Relaxed structures: Im-3m Ta(110) on Fm-3m HfB12(100)

11 cells of Ta(110) on 3 of HfB12(100), with [1-13] along [011]; the film is strained by +1.1% and −4.7% in the plane and +2.3% along its normal. The learned potential PET-MAD placed the film on the substrate, for up to three pairs of terminations. DFT then relaxed up to 6 Å on each side of the interface, with the rest of the substrate held and the rest of the film rigid, and the same atoms of each slab alone.

The interface (B108Hf9Ta55), relaxed in r2SCAN+rVV10:
172
Lattice="5.2068 0 0 0 15.6205 0 0 0 34.56" pbc="T T F"
B 3.691 0.273 6.859
B 4.933 1.515 6.856
B 3.691 5.48 6.859
B 4.933 6.722 6.856
B 3.691 10.687 6.859
B 4.933 11.929 6.856
B 2.062 0.059 7.126
B 5.146 3.142 7.127
B 2.062 5.266 7.126
B 5.146 8.348 7.127
B 2.062 10.473 7.126
B 5.146 13.555 7.127
Hf 2.689 2.523 7.391
Hf 2.689 7.729 7.391
Hf 2.689 12.936 7.391
B 1.004 4.203 8.001
B 1.004 9.41 8.001
B 1.004 14.616 8.001
B 0.925 0.887 8.094
B 4.324 4.284 8.098
B 0.925 6.094 8.094
B 4.324 9.491 8.098
B 0.925 11.301 8.094
B 4.324 14.698 8.098
B 4.389 0.822 8.351
B 4.389 6.028 8.351
B 4.389 11.235 8.351
B 1.727 1.683 9.405
B 1.737 3.471 9.369
B 3.525 3.482 9.406
B 1.727 6.89 9.405
B 1.737 8.678 9.369
B 3.525 8.689 9.406
B 1.727 12.096 9.405
B 1.737 13.885 9.369
B 3.525 13.896 9.406
B 3.52 1.689 9.511
B 3.52 6.895 9.511
B 3.52 12.102 9.511
Hf 5.205 0.003 10.702
B 2.566 0.817 10.693
B 0.858 2.616 10.662
B 4.39 2.641 10.693
B 2.59 4.35 10.663
Hf 5.205 5.21 10.702
B 2.566 6.024 10.693
B 0.858 7.823 10.662
B 4.39 7.848 10.693
B 2.59 9.557 10.663
Hf 5.205 10.416 10.702
B 2.566 11.231 10.693
B 0.858 13.03 10.662
B 4.39 13.055 10.693
B 2.59 14.764 10.663
B 1.719 1.719 11.934
B 3.487 1.719 11.934
B 1.719 3.487 11.934
B 3.487 3.487 11.934
B 1.719 6.926 11.934
B 3.487 6.926 11.934
B 1.719 8.694 11.934
B 3.487 8.694 11.934
B 1.719 12.133 11.934
B 3.487 12.133 11.934
B 1.719 13.901 11.934
B 3.487 13.901 11.934
B 4.397 0.885 13.145
B 0.805 4.348 13.086
B 0.819 6.13 13.144
B 4.262 6.096 13.109
B 0.861 9.538 13.145
B 4.29 9.532 13.133
B 0.881 11.316 13.142
B 4.308 11.302 13.146
B 1.005 14.719 13.15
B 4.463 14.749 13.055
B 1.011 0.891 13.215
B 4.248 4.317 13.17
Hf 2.537 2.751 14.128
Hf 2.575 7.887 14.17
Hf 2.612 12.931 14.182
B 3.257 5.212 14.306
B 2.066 15.495 14.324
B 0.022 1.741 14.425
B 0.011 3.446 14.406
B 1.586 5.23 14.396
B 5.097 6.974 14.409
B 5.136 8.661 14.403
B 1.719 10.448 14.425
B 3.4 10.367 14.42
B 0.006 12.214 14.395
B 0.024 13.911 14.408
B 3.757 15.494 14.454
B 1.351 0.972 15.399
B 4.248 4.452 15.592
B 3.906 6.189 15.556
B 4.201 11.379 15.617
B 0.821 4.309 15.722
B 0.857 9.505 15.664
B 1.157 14.812 15.663
B 0.409 5.962 15.822
B 4.328 9.587 15.786
B 0.734 11.292 15.782
B 4.66 14.711 15.835
B 4.872 0.764 15.91
B 3.329 3.292 16.319
B 2.364 1.849 16.51
B 2.777 7.038 16.545
B 1.73 8.53 16.68
B 3.246 12.252 16.682
B 2.205 13.907 16.654
B 1.722 3.366 16.83
B 4.085 1.87 16.866
B 3.392 8.628 16.911
B 1.573 12.26 16.931
B 1.066 6.915 17.002
B 3.907 13.835 17.011
Ta 3.247 0.283 18.178
Ta 4.354 6.252 18.172
Ta 2.447 10.388 18.2
Ta 0.475 14.547 18.231
Ta 0.811 1.833 18.31
Ta 5.059 8.966 18.341
Ta 5.061 11.798 18.309
Ta 3.724 3.424 18.448
Ta 1.366 4.85 18.391
Ta 2.16 7.568 18.744
Ta 2.744 13.166 18.751
Ta 4.682 1.155 20.743
Ta 2.312 2.556 20.785
Ta 0.01 3.982 20.794
Ta 2.862 5.422 20.8
Ta 1.038 9.676 20.799
Ta 3.781 11.109 20.79
Ta 1.886 15.348 20.764
Ta 0.51 6.818 20.862
Ta 3.453 8.323 20.914
Ta 1.355 12.476 20.899
Ta 4.289 13.964 20.866
Ta 3.329 0.445 23.204
Ta 0.962 1.865 23.204
Ta 3.802 3.285 23.204
Ta 1.435 4.705 23.204
Ta 4.276 6.125 23.204
Ta 1.909 7.545 23.204
Ta 4.749 8.965 23.204
Ta 2.382 10.385 23.204
Ta 0.015 11.805 23.204
Ta 2.856 13.225 23.204
Ta 0.489 14.645 23.204
Ta 4.749 1.155 25.607
Ta 2.382 2.575 25.607
Ta 0.015 3.995 25.607
Ta 2.855 5.415 25.607
Ta 0.488 6.835 25.607
Ta 3.329 8.255 25.607
Ta 0.962 9.675 25.607
Ta 3.802 11.095 25.607
Ta 1.435 12.515 25.607
Ta 4.275 13.935 25.607
Ta 1.909 15.355 25.607
Ta 3.327 0.441 27.874
Ta 0.961 1.861 27.874
Ta 3.801 3.281 27.874
Ta 1.434 4.701 27.874
Ta 4.274 6.121 27.874
Ta 1.907 7.541 27.874
Ta 4.747 8.961 27.874
Ta 2.381 10.381 27.874
Ta 0.014 11.801 27.874
Ta 2.854 13.221 27.874
Ta 0.487 14.641 27.874

The strained slab of Im-3m Ta(110) alone (Ta55), relaxed in r2SCAN+rVV10:
55
Lattice="5.2068 0 0 0 15.6205 0 0 0 22.4" pbc="T T F"
Ta 3.426 0.472 6.515
Ta 1.06 1.892 6.514
Ta 3.9 3.313 6.515
Ta 1.533 4.732 6.515
Ta 4.373 6.153 6.515
Ta 2.006 7.572 6.515
Ta 4.847 8.993 6.514
Ta 2.48 10.413 6.515
Ta 0.113 11.833 6.515
Ta 2.953 13.253 6.515
Ta 0.587 14.673 6.515
Ta 4.847 1.182 8.82
Ta 2.48 2.602 8.82
Ta 0.113 4.022 8.82
Ta 2.953 5.442 8.82
Ta 0.587 6.862 8.82
Ta 3.427 8.282 8.82
Ta 1.06 9.702 8.82
Ta 3.9 11.122 8.82
Ta 1.533 12.542 8.82
Ta 4.374 13.962 8.82
Ta 2.007 15.382 8.82
Ta 3.427 0.472 11.201
Ta 1.06 1.892 11.201
Ta 3.901 3.312 11.201
Ta 1.534 4.732 11.201
Ta 4.374 6.152 11.201
Ta 2.007 7.572 11.201
Ta 4.847 8.992 11.201
Ta 2.481 10.412 11.201
Ta 0.114 11.832 11.201
Ta 2.954 13.252 11.201
Ta 0.587 14.672 11.201
Ta 4.847 1.182 13.604
Ta 2.48 2.602 13.604
Ta 0.114 4.022 13.604
Ta 2.954 5.442 13.604
Ta 0.587 6.862 13.604
Ta 3.427 8.282 13.604
Ta 1.06 9.702 13.604
Ta 3.9 11.122 13.604
Ta 1.534 12.542 13.604
Ta 4.374 13.962 13.604
Ta 2.007 15.382 13.604
Ta 3.426 0.468 15.871
Ta 1.059 1.888 15.871
Ta 3.899 3.308 15.871
Ta 1.532 4.728 15.871
Ta 4.372 6.148 15.871
Ta 2.006 7.568 15.871
Ta 4.846 8.988 15.871
Ta 2.479 10.408 15.871
Ta 0.112 11.828 15.871
Ta 2.953 13.248 15.871
Ta 0.586 14.668 15.871

The interface (B108Hf9Ta55), relaxed in r2SCAN+rVV10:
172
Lattice="5.2068 0 0 0 15.6205 0 0 0 34.56" pbc="T T F"
B 0.997 0.992 6.72
B 4.22 4.213 6.716
B 0.997 6.199 6.72
B 4.22 9.42 6.716
B 0.997 11.405 6.72
B 4.22 14.627 6.716
B 4.622 0.585 6.814
B 0.588 4.624 6.801
B 4.622 5.792 6.814
B 0.588 9.831 6.801
B 4.622 10.999 6.814
B 0.588 15.038 6.801
B 1.96 1.957 7.556
B 3.253 3.252 7.555
B 1.96 7.164 7.556
B 3.253 8.459 7.555
B 1.96 12.371 7.556
B 3.253 13.666 7.555
B 3.636 1.574 7.777
B 1.576 3.632 7.766
B 3.636 6.781 7.777
B 1.576 8.839 7.766
B 3.636 11.988 7.777
B 1.576 14.046 7.766
B 2.561 0.844 8.966
B 0.848 2.566 8.967
B 4.365 2.642 8.966
B 2.637 4.362 8.966
B 2.561 6.051 8.966
B 0.848 7.772 8.967
B 4.365 7.849 8.966
B 2.637 9.569 8.966
B 2.561 11.258 8.966
B 0.848 12.979 8.967
B 4.365 13.056 8.966
B 2.637 14.776 8.966
Hf 0.002 5.203 9.22
Hf 0.002 10.409 9.22
Hf 0.002 15.616 9.22
B 1.711 1.711 10.234
B 3.48 1.729 10.231
B 1.731 3.478 10.237
B 3.499 3.498 10.231
B 1.711 6.918 10.234
B 3.48 6.935 10.231
B 1.731 8.685 10.237
B 3.499 8.705 10.231
B 1.711 12.125 10.234
B 3.48 12.142 10.231
B 1.731 13.892 10.237
B 3.499 13.912 10.231
B 0.884 0.884 11.435
B 4.323 0.884 11.435
B 0.884 4.323 11.435
B 4.323 4.323 11.435
B 0.884 6.091 11.435
B 4.323 6.091 11.435
B 0.884 9.53 11.435
B 4.323 9.53 11.435
B 0.884 11.298 11.435
B 4.323 11.298 11.435
B 0.884 14.736 11.435
B 4.323 14.736 11.435
Hf 2.625 13.032 12.548
B 3.38 0.036 12.621
Hf 2.644 7.758 12.564
B 1.722 0.019 12.707
B 0.033 1.777 12.687
Hf 2.603 2.649 12.725
B 0.016 3.452 12.696
B 1.788 5.215 12.695
B 3.459 5.206 12.703
B 0.028 6.987 12.709
B 3.384 10.338 12.695
B 0.055 12.165 12.721
B 0.058 13.847 12.697
B 0.035 8.68 12.766
B 1.695 10.357 12.786
B 4.245 14.75 13.815
B 4.235 0.915 13.858
B 4.217 11.306 13.893
B 0.833 0.899 13.984
B 0.908 4.327 13.969
B 4.317 4.288 13.956
B 0.974 6.146 13.97
B 4.385 6.085 13.967
B 4.213 9.493 14.03
B 0.851 14.757 13.986
B 0.843 11.32 14.086
B 0.793 9.532 14.165
B 3.298 13.955 14.941
B 3.314 12.18 15.038
B 3.339 1.682 15.087
B 3.443 3.446 15.174
B 1.856 7.031 15.183
B 1.638 3.473 15.265
B 3.622 6.891 15.257
B 3.405 8.669 15.339
B 1.564 1.654 15.358
B 1.588 14.011 15.373
B 1.564 12.178 15.492
B 1.528 8.799 15.649
Hf 5.06 15.613 15.941
Hf 5.203 5.115 16.045
Hf 4.979 10.641 16.063
B 4.088 13.159 16.182
B 2.787 0.801 16.523
B 4.046 2.307 16.528
B 0.568 2.523 16.53
B 2.719 4.286 16.474
B 2.651 6.142 16.546
B 2.937 14.653 16.495
B 2.872 11.647 16.648
B 0.567 13.21 16.553
B 1.11 7.344 16.726
B 4.466 7.567 16.654
B 2.545 9.733 16.725
Ta 0.695 9.102 18.317
Ta 4.027 13.366 18.339
Ta 1.96 2.198 18.366
Ta 1.234 11.915 18.438
Ta 1.532 14.808 18.355
Ta 4.291 0.72 18.511
Ta 4.72 3.546 18.491
Ta 2.96 7.741 18.468
Ta 2.368 5.026 18.585
Ta 0.051 6.378 18.648
Ta 3.556 10.503 18.631
Ta 0.56 1.392 20.835
Ta 2.521 12.743 20.827
Ta 0.127 14.172 20.814
Ta 2.921 15.559 20.822
Ta 3.379 2.793 20.856
Ta 1 4.219 20.911
Ta 3.861 5.636 20.947
Ta 1.538 7.062 20.913
Ta 4.376 8.488 20.881
Ta 2.024 9.901 20.878
Ta 4.903 11.343 20.894
Ta 4.364 0.675 23.26
Ta 1.998 2.095 23.26
Ta 4.838 3.515 23.26
Ta 2.471 4.935 23.26
Ta 0.104 6.355 23.26
Ta 2.944 7.776 23.26
Ta 0.578 9.195 23.26
Ta 3.418 10.615 23.26
Ta 1.051 12.036 23.26
Ta 3.891 13.456 23.26
Ta 1.524 14.876 23.26
Ta 0.577 1.385 25.663
Ta 3.417 2.805 25.663
Ta 1.051 4.225 25.663
Ta 3.891 5.645 25.663
Ta 1.524 7.065 25.663
Ta 4.364 8.486 25.663
Ta 1.997 9.906 25.663
Ta 4.837 11.326 25.663
Ta 2.471 12.746 25.663
Ta 0.104 14.166 25.663
Ta 2.944 15.586 25.663
Ta 4.363 0.671 27.93
Ta 1.996 2.091 27.93
Ta 4.836 3.511 27.93
Ta 2.47 4.931 27.93
Ta 0.103 6.351 27.93
Ta 2.943 7.771 27.93
Ta 0.576 9.191 27.93
Ta 3.416 10.611 27.93
Ta 1.049 12.031 27.93
Ta 3.889 13.452 27.93
Ta 1.523 14.872 27.93
